Trigonal BiFeB2O6 from first principles

BiFeB2O6 was derived from InFeB2O6 (R-3; itself a constructed crystal) by replacing In by Y, then replacing Y by Bi.

HSE06: hybrid DFT (our DFT code), gave the structure
r2SCAN: meta-GGA DFT (our DFT code), relaxed for itself
PBEsol+U: plane-wave DFT (VASP; U = 4.3 eV on Fe d), at the HSE06 geometry

Computing times, on virtual CPUs of a shared AMD EPYC server
Method | k-points | One run
HSE06 (our DFT code) | 7×7×7 | 50 s on 8 CPUs
r2SCAN (our DFT code) | 7×7×7 | 87 s on 1 CPU
PBEsol+U (VASP) | 7×7×7 | not given
r2SCAN+rVV10 (our DFT code) | 7×7×7 | 46 s on 1 CPU
r2SCAN-L (VASP) | 7×7×7 | not given
HISS (our DFT code) | 4×4×4 | 59 s on 2 CPUs
PBEsol+DMFT (w2dynamics) | 8×8×8 | not given
One run is the wall time to compute the 10-atom cell from scratch, at fixed geometry with those k-points, plus any analysis of its bands, orbitals and charges, which differs between methods. Semilocal runs correct the energies, forces and stresses of HISS (our DFT code) for a coarse k-mesh, and a single run's time leaves them out. DMFT's k-points and times are for primitive cells, which can have fewer atoms, and one run covers its bands and all the iterations of its loop.

Spin-orbit coupling is left out of the properties listed below, though the crystal holds Bi. Bulk BiFeB2O6 was computed with parallel spins. At its relaxed geometry under PBEsol, the lower of two antiparallel starts ends about 35 meV per magnetic atom lower, so the moment, gap and stability given are not the ground state's.

data_BiFeB2O6
_symmetry_space_group_name_H-M 'R-3'
_symmetry_Int_Tables_number 148
_cell_length_a 4.858
_cell_length_b 4.858
_cell_length_c 15.883
_cell_angle_alpha 90
_cell_angle_beta 90
_cell_angle_gamma 120
loop_
_atom_site_label
_atom_site_fract_x
_atom_site_fract_y
_atom_site_fract_z
B1 0 0 0.2603
O1 0.3661 0.0729 0.0754
Fe1 0 0 0
Bi1 0 0 0.5

Band gap (eV): HSE06 gives 2.96, r2SCAN gives 1.35, PBEsol+U gives 1.82
Formation energy (eV/atom): HSE06 gives −1.991, r2SCAN gives −2.045
Spin moment per atom (μB): HSE06 gives 0.50, r2SCAN gives 0.50, PBEsol+U gives 0.50
Volume per atom (Å³): HSE06 gives 10.82, r2SCAN gives 10.83
Harmonic-mean hole mass (m_e): r2SCAN gives 1.20, PBEsol+U gives 1.48

PBEsol+SOC in the program VASP disagrees on the band gap, giving 0.31 eV. PBEsol in our DFT code disagrees on the band gap, giving 0.40 eV. Dynamical mean-field theory (PBEsol+DMFT in w2dynamics; U = 7.2 eV and J = 0.82 eV on Fe d; a static U of 8 eV on O p) describes the paramagnet at 600 K. Such results depend on U and J, and a gap is typically 0.6 eV off. The paramagnet is an insulator, whose states are 39% Fe d just below the gap and 62% just above. It has a gap of about 4.0 eV and unscreened d moments of up to 4.7 μB.

At 0 K, HSE06 finds no imaginary vibration at the zone centre.